Relaxed crystal structures

LiNbO3 (R3c), relaxed in HSE06:
{"group": "R3c", "cell": {"a": 5.132, "c": 13.845}, "sites": [["Li", "6a", 0, 0, 0], ["Nb", "6a", 0, 0, 0.2184], ["O", "18b", 0.0477, 0.3427, 0.2814]]}

BiNbO4 (Pnna), relaxed in HSE06:
{"group": "Pnna", "cell": {"a": 5.707, "b": 11.725, "c": 5.015}, "sites": [["Bi", "4c", 0.25, 0, 0.2133], ["Nb", "4d", 0.6493, 0.25, 0.25], ["O", "8e", 0.0825, 0.0982, 0.9118], ["O", "8e", 0.1469, 0.696, 0.0037]]}

Mg3Nb6O11 (P-3m1), relaxed in HSE06:
{"group": "P-3m1", "cell": {"a": 6.028, "c": 7.443}, "sites": [["Mg", "1a", 0, 0, 0], ["Mg", "2d", "1/3", "2/3", 0.0764], ["Nb", "6i", 0.1541, 0.8459, 0.6524], ["O", "2d", "1/3", "2/3", 0.8112], ["O", "3f", 0.5, 0, 0.5], ["O", "6i", 0.1557, 0.8443, 0.1745]]}
